Relaxed structures from a DFT study of Cr on Pt's site in Pt (Fm-3m)

They can include metastable forms and reference structures, such as a clean host or a free molecule. Learned potentials proposed many of the starting structures, and made any amorphous part.

A periodic cell (CrPt107, net moment 2.3 μB), relaxed in PBEsol:
108
Lattice="0 0 11.7532 11.7532 0 0 0 11.7532 0" pbc="T T T"
Pt 5.904 0.003 1.926
Pt 9.762 0.003 1.925
Pt 7.833 1.931 1.925
Pt 3.924 1.955 1.949
Pt 11.742 1.955 1.948
Pt 5.881 3.912 1.948
Pt 9.785 3.911 1.949
Pt 5.881 7.85 1.948
Pt 9.785 7.848 1.948
Pt 3.924 9.805 1.949
Pt 7.833 9.829 1.924
Pt 11.743 9.804 1.948
Pt 1.956 0.003 1.957
Pt 1.957 3.918 1.954
Pt 3.919 5.88 1.954
Pt 7.833 5.88 1.957
Pt 11.748 5.88 1.954
Pt 1.957 7.841 1.954
Pt 3.918 0.003 3.912
Pt 7.835 0.003 3.917
Pt 11.749 0.003 3.912
Pt 1.957 1.961 3.911
Pt 5.882 1.955 3.904
Pt 9.787 1.956 3.905
Pt 3.919 3.917 3.91
Pt 7.833 3.918 3.911
Pt 11.748 3.918 3.91
Pt 1.957 5.88 3.912
Pt 5.876 5.88 3.911
Pt 9.791 5.88 3.911
Pt 3.919 7.842 3.911
Pt 7.834 7.841 3.911
Pt 11.748 7.842 3.911
Pt 1.957 9.799 3.912
Pt 5.882 9.804 3.905
Pt 9.787 9.804 3.904
Pt 1.957 0.003 5.873
Pt 5.873 0.003 5.872
Pt 9.795 0.003 5.873
Pt 3.919 1.961 5.873
Pt 7.834 1.964 5.872
Pt 11.749 1.961 5.873
Pt 1.957 3.919 5.873
Pt 5.876 3.918 5.872
Pt 9.791 3.919 5.873
Pt 3.918 5.88 5.873
Pt 7.833 5.88 5.873
Pt 11.749 5.88 5.873
Pt 1.957 7.84 5.873
Pt 5.876 7.841 5.873
Pt 9.791 7.841 5.873
Pt 3.919 9.799 5.873
Pt 7.834 9.795 5.873
Pt 11.749 9.798 5.873
Pt 3.918 0.004 7.834
Pt 7.833 0.004 7.827
Pt 11.748 0.003 7.834
Pt 1.956 1.961 7.834
Pt 5.881 1.957 7.841
Pt 9.785 1.956 7.841
Pt 3.919 3.918 7.835
Pt 7.833 3.918 7.835
Pt 11.748 3.918 7.835
Pt 1.957 5.88 7.834
Pt 5.876 5.88 7.835
Pt 9.791 5.88 7.835
Pt 3.919 7.842 7.836
Pt 7.833 7.841 7.834
Pt 11.747 7.841 7.836
Pt 1.956 9.799 7.835
Pt 5.881 9.805 7.841
Pt 9.785 9.804 7.841
Pt 1.956 0.003 9.788
Pt 5.904 0.004 9.82
Pt 9.761 0.003 9.821
Pt 7.833 1.932 9.822
Pt 3.924 1.956 9.797
Pt 11.74 1.955 9.797
Pt 1.956 3.918 9.792
Pt 5.881 3.912 9.798
Pt 9.785 3.912 9.797
Pt 3.919 5.88 9.792
Pt 7.833 5.88 9.789
Pt 11.748 5.879 9.792
Pt 1.957 7.841 9.792
Pt 5.881 7.85 9.797
Pt 9.785 7.847 9.798
Pt 3.924 9.806 9.797
Pt 7.833 9.829 9.821
Pt 11.741 9.803 9.797
Pt 0.001 0.002 11.749
Pt 3.911 0.004 11.75
Cr 7.833 0.002 11.75
Pt 5.904 1.932 11.75
Pt 1.956 1.964 11.749
Pt 3.918 3.919 11.75
Pt 11.748 3.918 11.75
Pt 1.957 5.88 11.75
Pt 5.873 5.881 11.75
Pt 9.794 5.88 11.75
Pt 3.918 7.842 11.75
Pt 7.833 7.836 11.749
Pt 11.749 7.841 11.75
Pt 1.956 9.796 11.749
Pt 5.904 9.83 11.749
Pt 9.762 9.827 11.75
Pt 9.761 1.932 11.75
Pt 7.833 3.925 11.75

A periodic cell (CrPt107, net moment 1.1 μB), relaxed in PBEsol:
108
Lattice="0 0 11.7532 11.7532 0 0 0 11.7532 0" pbc="T T T"
Pt 0.007 0 0
Pt 3.911 0 0
Cr 7.836 0 0
Pt 5.91 1.926 0
Pt 9.761 1.926 0
Pt 1.959 1.962 0
Pt 3.92 3.915 0
Pt 7.836 3.924 0
Pt 11.751 3.915 0
Pt 1.959 5.877 0
Pt 5.874 5.877 0
Pt 9.797 5.877 0
Pt 3.92 7.838 0
Pt 7.836 7.829 0
Pt 11.751 7.838 0
Pt 1.959 9.791 0
Pt 5.91 9.828 0
Pt 9.761 9.828 0
Pt 5.91 0 1.926
Pt 9.761 0 1.926
Pt 7.836 1.926 1.926
Pt 7.836 9.828 1.926
Pt 1.959 0 1.962
Pt 3.928 1.951 1.951
Pt 11.743 1.951 1.951
Pt 1.959 3.915 1.958
Pt 5.884 3.907 1.951
Pt 9.787 3.907 1.951
Pt 3.921 5.877 1.958
Pt 7.836 5.877 1.962
Pt 11.75 5.877 1.958
Pt 1.959 7.838 1.958
Pt 5.884 7.846 1.951
Pt 9.787 7.846 1.951
Pt 3.928 9.802 1.951
Pt 11.743 9.802 1.951
Pt 3.92 0 3.915
Pt 7.836 0 3.924
Pt 11.751 0 3.915
Pt 1.959 1.958 3.915
Pt 5.884 1.951 3.907
Pt 9.787 1.951 3.907
Pt 3.923 3.913 3.913
Pt 7.836 3.915 3.915
Pt 11.748 3.913 3.913
Pt 1.959 5.877 3.916
Pt 5.878 5.877 3.915
Pt 9.793 5.877 3.915
Pt 3.923 7.841 3.913
Pt 7.836 7.838 3.915
Pt 11.748 7.841 3.913
Pt 1.959 9.795 3.915
Pt 5.884 9.802 3.907
Pt 9.787 9.802 3.907
Pt 1.959 0 5.877
Pt 5.874 0 5.877
Pt 9.797 0 5.877
Pt 3.921 1.958 5.877
Pt 7.836 1.962 5.877
Pt 11.75 1.958 5.877
Pt 1.959 3.916 5.877
Pt 5.878 3.915 5.877
Pt 9.793 3.915 5.877
Pt 3.92 5.877 5.877
Pt 7.836 5.877 5.877
Pt 11.751 5.877 5.877
Pt 1.959 7.837 5.877
Pt 5.878 7.838 5.877
Pt 9.793 7.838 5.877
Pt 3.921 9.795 5.877
Pt 7.836 9.791 5.877
Pt 11.75 9.795 5.877
Pt 3.92 0 7.838
Pt 7.836 0 7.829
Pt 11.751 0 7.838
Pt 1.959 1.958 7.838
Pt 5.884 1.951 7.846
Pt 9.787 1.951 7.846
Pt 3.923 3.913 7.841
Pt 7.836 3.915 7.838
Pt 11.748 3.913 7.841
Pt 1.959 5.877 7.837
Pt 5.878 5.877 7.838
Pt 9.793 5.877 7.838
Pt 3.923 7.841 7.841
Pt 7.836 7.838 7.838
Pt 11.748 7.841 7.841
Pt 1.959 9.795 7.838
Pt 5.884 9.802 7.846
Pt 9.787 9.802 7.846
Pt 1.959 0 9.791
Pt 5.91 0 9.828
Pt 9.761 0 9.828
Pt 7.836 1.926 9.828
Pt 3.928 1.951 9.802
Pt 11.743 1.951 9.802
Pt 1.959 3.915 9.795
Pt 5.884 3.907 9.802
Pt 9.787 3.907 9.802
Pt 3.921 5.877 9.795
Pt 7.836 5.877 9.791
Pt 11.75 5.877 9.795
Pt 1.959 7.838 9.795
Pt 5.884 7.846 9.802
Pt 9.787 7.846 9.802
Pt 3.928 9.802 9.802
Pt 7.836 9.828 9.828
Pt 11.743 9.802 9.802

A periodic cell (CrPt107, net moment 0.4 μB), relaxed in RPBE:
108
Lattice="0 0 11.9768 11.9768 0 0 0 11.9768 0" pbc="T T T"
Pt 0.006 0 0
Pt 3.987 0 0
Cr 7.985 0 0
Pt 1.996 1.999 0
Pt 6.02 1.965 0
Pt 9.949 1.965 0
Pt 0 3.992 0
Pt 3.992 3.992 0
Pt 7.985 3.998 0
Pt 1.996 5.988 0
Pt 5.985 5.988 0
Pt 9.984 5.988 0
Pt 0 7.984 0
Pt 3.992 7.984 0
Pt 7.985 7.979 0
Pt 1.996 9.978 0
Pt 6.02 10.012 0
Pt 9.949 10.012 0
Pt 1.996 0 1.999
Pt 6.02 0 1.965
Pt 9.949 0 1.965
Pt 4.003 1.988 1.988
Pt 7.985 1.965 1.965
Pt 11.966 1.988 1.988
Pt 1.996 3.989 1.996
Pt 5.996 3.982 1.988
Pt 9.973 3.982 1.988
Pt 3.995 5.988 1.996
Pt 7.985 5.988 1.999
Pt 11.974 5.988 1.996
Pt 1.996 7.987 1.996
Pt 5.996 7.995 1.988
Pt 9.973 7.995 1.988
Pt 4.003 9.988 1.988
Pt 7.985 10.012 1.965
Pt 11.966 9.988 1.988
Pt 0 0 3.992
Pt 3.992 0 3.992
Pt 7.985 0 3.998
Pt 1.996 1.996 3.989
Pt 5.996 1.988 3.982
Pt 9.973 1.988 3.982
Pt 3.998 3.987 3.987
Pt 7.985 3.992 3.992
Pt 11.971 3.987 3.987
Pt 1.996 5.988 3.991
Pt 5.988 5.988 3.989
Pt 9.981 5.988 3.989
Pt 3.998 7.99 3.987
Pt 7.985 7.984 3.992
Pt 11.971 7.99 3.987
Pt 1.996 9.981 3.989
Pt 5.996 9.988 3.982
Pt 9.973 9.988 3.982
Pt 1.996 0 5.988
Pt 5.985 0 5.988
Pt 9.984 0 5.988
Pt 3.995 1.996 5.988
Pt 7.985 1.999 5.988
Pt 11.974 1.996 5.988
Pt 1.996 3.991 5.988
Pt 5.988 3.989 5.988
Pt 9.981 3.989 5.988
Pt 3.994 5.988 5.988
Pt 7.985 5.988 5.988
Pt 11.975 5.988 5.988
Pt 1.996 7.986 5.988
Pt 5.988 7.987 5.988
Pt 9.981 7.987 5.988
Pt 3.995 9.981 5.988
Pt 7.985 9.978 5.988
Pt 11.974 9.981 5.988
Pt 0 0 7.984
Pt 3.992 0 7.984
Pt 7.985 0 7.979
Pt 1.996 1.996 7.987
Pt 5.996 1.988 7.995
Pt 9.973 1.988 7.995
Pt 3.998 3.987 7.99
Pt 7.985 3.992 7.984
Pt 11.971 3.987 7.99
Pt 1.996 5.988 7.986
Pt 5.988 5.988 7.987
Pt 9.981 5.988 7.987
Pt 3.998 7.99 7.99
Pt 7.985 7.984 7.984
Pt 11.971 7.99 7.99
Pt 1.996 9.981 7.987
Pt 5.996 9.988 7.995
Pt 9.973 9.988 7.995
Pt 1.996 0 9.978
Pt 6.02 0 10.012
Pt 9.949 0 10.012
Pt 4.003 1.988 9.988
Pt 7.985 1.965 10.012
Pt 11.966 1.988 9.988
Pt 1.996 3.989 9.981
Pt 5.996 3.982 9.988
Pt 9.973 3.982 9.988
Pt 3.995 5.988 9.981
Pt 7.985 5.988 9.978
Pt 11.974 5.988 9.981
Pt 1.996 7.987 9.981
Pt 5.996 7.995 9.988
Pt 9.973 7.995 9.988
Pt 4.003 9.988 9.988
Pt 7.985 10.012 10.012
Pt 11.966 9.988 9.988
